Relaxed crystal structures

MgV2O4 (P1), relaxed in r2SCAN+U:
{"group": "P1", "cell": {"a": 5.917, "b": 5.934, "c": 5.949, "alpha": 119.41, "beta": 90.23, "gamma": 119.72}, "sites": [["Mg", "1a", 0, 0, 0], ["Mg", "1a", 0.377, 0.7528, 0.1274], ["V", "1a", 0.0016, 0.4951, 0.4949], ["V", "1a", 0.493, 0.4949, 0.494], ["V", "1a", 0.6215, 0.2448, 0.8657], ["V", "1a", 0.9999, 0.0012, 0.4931], ["O", "1a", 0.2277, 0.9866, 0.7362], ["O", "1a", 0.2387, 0.4867, 0.7249], ["O", "1a", 0.2418, 0.4856, 0.2663], ["O", "1a", 0.2471, 0.0271, 0.2706], ["O", "1a", 0.7505, 0.9758, 0.7294], ["O", "1a", 0.7551, 0.5076, 0.7306], ["O", "1a", 0.7561, 0.5045, 0.2591], ["O", "1a", 0.7785, 0.0155, 0.2628]]}

MgV2O4 (Ama2), relaxed in r2SCAN+U:
{"group": "Ama2", "cell": {"a": 9.735, "b": 9.641, "c": 2.876}, "sites": [["Mg", "4b", 0.25, 0.1148, 0], ["V", "8c", 0.0723, 0.3684, 0.0096], ["O", "4a", 0, 0, 0.9875], ["O", "4b", 0.25, 0.4626, 0.9909], ["O", "8c", 0.1154, 0.2257, 0.5283]]}

MgV2O4 (Imma), relaxed in r2SCAN+U:
{"group": "Imma", "cell": {"a": 5.978, "b": 5.94, "c": 8.377}, "sites": [["V", "4e", 0, 0.25, 0.1297], ["V", "4b", 0, 0, 0.5], ["Mg", "4d", 0.25, 0.25, 0.75], ["O", "8h", 0, 0.0102, 0.7367], ["O", "8i", 0.2368, 0.25, 0.5029]]}

MgV2O4 (P21/c), relaxed in r2SCAN+U:
{"group": "P2_1/c", "cell": {"a": 5.809, "b": 5.098, "c": 5.507, "beta": 118.28}, "sites": [["Mg", "2a", 0, 0, 0], ["V", "4e", 0.2823, 0.0216, 0.5593], ["O", "4e", 0.1019, 0.6724, 0.2223], ["O", "4e", 0.3649, 0.3468, 0.7678]]}

MgV2O4 (P21/c), relaxed in PBE+U:
{"group": "P2_1/c", "cell": {"a": 5.858, "b": 5.188, "c": 5.567, "beta": 117.87}, "sites": [["Mg", "2a", 0, 0, 0], ["V", "4e", 0.2834, 0.0255, 0.562], ["O", "4e", 0.0972, 0.669, 0.215], ["O", "4e", 0.3653, 0.3507, 0.7685]]}

MgV2O4 (I-4), relaxed in r2SCAN+U:
{"group": "I-4", "cell": {"a": 4.653, "c": 9.022}, "sites": [["Mg", "2a", 0, 0, 0], ["V", "2b", 0, 0, 0.5], ["V", "2c", 0, 0.5, 0.25], ["O", "8g", 0.2225, 0.2913, 0.1117]]}
